Relaxed crystal structures

NaPt4Ga2 (P42/mnm), no spin, relaxed in r2SCAN:
{"group": "P4_2/mnm", "cell": {"a": 7.737, "c": 3.979}, "sites": [["Na", "2b", 0, 0, 0.5], ["Pt", "8i", 0.0836, 0.3382, 0], ["Ga", "4g", 0.2268, 0.7732, 0]]}

KPt4Ga2 (I4/mcm), relaxed in r2SCAN:
{"group": "I4/mcm", "cell": {"a": 7.59, "c": 8.979}, "sites": [["K", "4a", 0, 0, 0.25], ["Pt", "16l", 0.136, 0.636, 0.1495], ["Ga", "8h", 0.3394, 0.8394, 0]]}

NaPt4Ga2 (P42/mnm), relaxed in r2SCAN:
{"group": "P4_2/mnm", "cell": {"a": 7.736, "c": 3.979}, "sites": [["Na", "2b", 0, 0, 0.5], ["Pt", "8i", 0.0837, 0.3383, 0], ["Ga", "4g", 0.2267, 0.7733, 0]]}

LiPt4Ga2 (P42/mnm), relaxed in r2SCAN:
{"group": "P4_2/mnm", "cell": {"a": 7.674, "c": 3.972}, "sites": [["Li", "2b", 0, 0, 0.5], ["Pt", "8i", 0.081, 0.3353, 0], ["Ga", "4g", 0.2294, 0.7706, 0]]}

Li4IrGa2 (I4/mcm), no spin, relaxed in r2SCAN:
{"group": "I4/mcm", "cell": {"a": 6.402, "c": 12.862}, "sites": [["Ir", "4c", 0, 0, 0], ["Ga", "8h", 0.1422, 0.6422, 0], ["Li", "16l", 0.3298, 0.8298, 0.1427]]}

NaIr4Ga2 (P42/mnm), relaxed in r2SCAN:
{"group": "P4_2/mnm", "cell": {"a": 7.519, "c": 4.026}, "sites": [["Na", "2b", 0, 0, 0.5], ["Ir", "8i", 0.0914, 0.3503, 0], ["Ga", "4g", 0.2123, 0.7877, 0]]}

CaIr4Ga2 (P42/mnm), relaxed in r2SCAN:
{"group": "P4_2/mnm", "cell": {"a": 7.623, "c": 3.981}, "sites": [["Ca", "2b", 0, 0, 0.5], ["Ir", "8i", 0.0837, 0.3484, 0], ["Ga", "4g", 0.2183, 0.7817, 0]]}
